Relaxed structures from a DFT study of these cases:
- AgTaO3 (R-3c)
- perovskite AgTaO3; stress-free
- ilmenite-type AgTaO3; stress-free
- 4H hexagonal AgTaO3; stress-free
- defect-pyrochlore AgTaO3; stress-free

They can include metastable forms, forms that only their symmetry keeps from distorting, and reference structures, such as a clean host or a free molecule. Many lattices were held, and may come from another functional. Learned potentials proposed many of the starting structures, and made any amorphous part.

A crystal, started in the perovskite structure (AgTaO3), relaxed in PBEsol with the lattice free:
{"group": "C2/c", "cell": {"a": 9.49, "b": 5.479, "c": 5.585, "beta": 124.5}, "sites": [["Ag", "4e", 0, 0.25, 0.75], ["O", "4e", 0, 0.318, 0.25], ["O", "8f", 0.2159, 0.0339, 0.7498], ["Ta", "4d", 0.25, 0.25, 0.5]]}

A crystal, started in the perovskite structure (AgTaO3), relaxed in r2SCAN+rVV10 with the lattice free:
{"group": "C2/c", "cell": {"a": 9.536, "b": 5.506, "c": 5.571, "beta": 124.78}, "sites": [["Ag", "4e", 0, 0.2501, 0.75], ["O", "4e", 0, 0.3107, 0.25], ["O", "8f", 0.2196, 0.0306, 0.7502], ["Ta", "4d", 0.25, 0.25, 0.5]]}

A crystal, started in the perovskite structure (AgTaO3), relaxed in LDA with the lattice free:
{"group": "C2/c", "cell": {"a": 9.389, "b": 5.421, "c": 5.546, "beta": 124.35}, "sites": [["Ag", "4e", 0, 0.25, 0.75], ["O", "4e", 0, 0.3249, 0.25], ["O", "8f", 0.2125, 0.0373, 0.7498], ["Ta", "4d", 0.25, 0.25, 0.5]]}

A crystal, started in the ilmenite structure (AgTaO3), relaxed in PBEsol with the lattice free:
{"group": "P-1", "cell": {"a": 5.306, "b": 5.311, "c": 6.167, "alpha": 101.39, "beta": 102.3, "gamma": 118.32}, "sites": [["Ag", "2i", 0.2847, 0.2919, 0.591], ["O", "2i", 0.038, 0.4148, 0.8121], ["O", "2i", 0.1891, 0.1869, 0.2038], ["O", "2i", 0.4111, 0.0384, 0.8114], ["Ta", "2i", 0.1726, 0.829, 0.0018]]}

A crystal, started in the ilmenite structure (AgTaO3), loosely relaxed in r2SCAN+rVV10 with the lattice free:
{"group": "P-1", "cell": {"a": 5.346, "b": 5.348, "c": 6.218, "alpha": 115.31, "beta": 90.07, "gamma": 119.98}, "sites": [["Ag", "2i", 0.3612, 0.7231, 0.0833], ["O", "2i", 0.0348, 0.8532, 0.2944], ["O", "2i", 0.1816, 0.7392, 0.7059], ["O", "2i", 0.4419, 0.4763, 0.294], ["Ta", "2i", 0.1547, 0.3094, 0.464]]}

A crystal, started in the ilmenite structure (AgTaO3), loosely relaxed in LDA with the lattice free:
{"group": "P-1", "cell": {"a": 5.269, "b": 5.274, "c": 6.096, "alpha": 102.29, "beta": 103.23, "gamma": 118.34}, "sites": [["Ag", "2i", 0.2859, 0.2923, 0.5967], ["O", "2i", 0.0333, 0.4069, 0.8091], ["O", "2i", 0.2005, 0.1982, 0.2082], ["O", "2i", 0.4028, 0.0334, 0.8083], ["Ta", "2i", 0.1725, 0.8292, 0.0019]]}

A crystal, started in the hexagonal perovskite structure (AgTaO3), relaxed in PBEsol with the lattice free:
{"group": "P-62c", "cell": {"a": 5.786, "c": 9.772}, "sites": [["Ag", "2b", 0, 0, 0.25], ["Ag", "2d", "1/3", "2/3", 0.75], ["O", "6g", 0, 0.4628, 0], ["O", "6h", 0.0923, 0.6771, 0.25], ["Ta", "4f", "1/3", "2/3", 0.0988]]}

A crystal, started in the hexagonal perovskite structure (AgTaO3), loosely relaxed in r2SCAN+rVV10 with the lattice free:
{"group": "P-62c", "cell": {"a": 5.799, "c": 9.671}, "sites": [["Ag", "2b", 0, 0, 0.25], ["Ag", "2d", "1/3", "2/3", 0.75], ["O", "6g", 0, 0.45, 0], ["O", "6h", 0.0944, 0.6785, 0.25], ["Ta", "4f", "1/3", "2/3", 0.0981]]}

A crystal, started in the hexagonal perovskite structure (AgTaO3), loosely relaxed in LDA with the lattice free:
{"group": "P-62c", "cell": {"a": 5.723, "c": 9.731}, "sites": [["Ag", "2b", 0, 0, 0.25], ["Ag", "2d", "1/3", "2/3", 0.75], ["O", "6g", 0, 0.4611, 0], ["O", "6h", 0.0894, 0.6753, 0.25], ["Ta", "4f", "1/3", "2/3", 0.0991]]}

A crystal, started in the pyrochlore structure (AgTaO3), relaxed in PBEsol with the lattice free:
{"group": "F-43m", "cell": {"a": 10.402}, "sites": [["Ag", "16e", 0.1506, 0.1506, 0.6506], ["O", "24f", 0, 0, 0.1906], ["O", "24g", 0.0531, 0.25, 0.25], ["Ta", "16e", 0.1243, 0.1243, 0.1243]]}

A crystal, started in the pyrochlore structure (AgTaO3), loosely relaxed in r2SCAN+rVV10 with the lattice free:
{"group": "F-43m", "cell": {"a": 10.383}, "sites": [["Ag", "16e", 0.1465, 0.1465, 0.6465], ["O", "24f", 0, 0, 0.1919], ["O", "24g", 0.054, 0.25, 0.25], ["Ta", "16e", 0.1245, 0.1245, 0.1245]]}

A crystal, started in the pyrochlore structure (AgTaO3), loosely relaxed in LDA with the lattice free:
{"group": "F-43m", "cell": {"a": 10.308}, "sites": [["Ag", "16e", 0.1514, 0.1514, 0.6514], ["O", "24f", 0, 0, 0.1913], ["O", "24g", 0.0508, 0.25, 0.25], ["Ta", "16e", 0.1244, 0.1244, 0.1244]]}
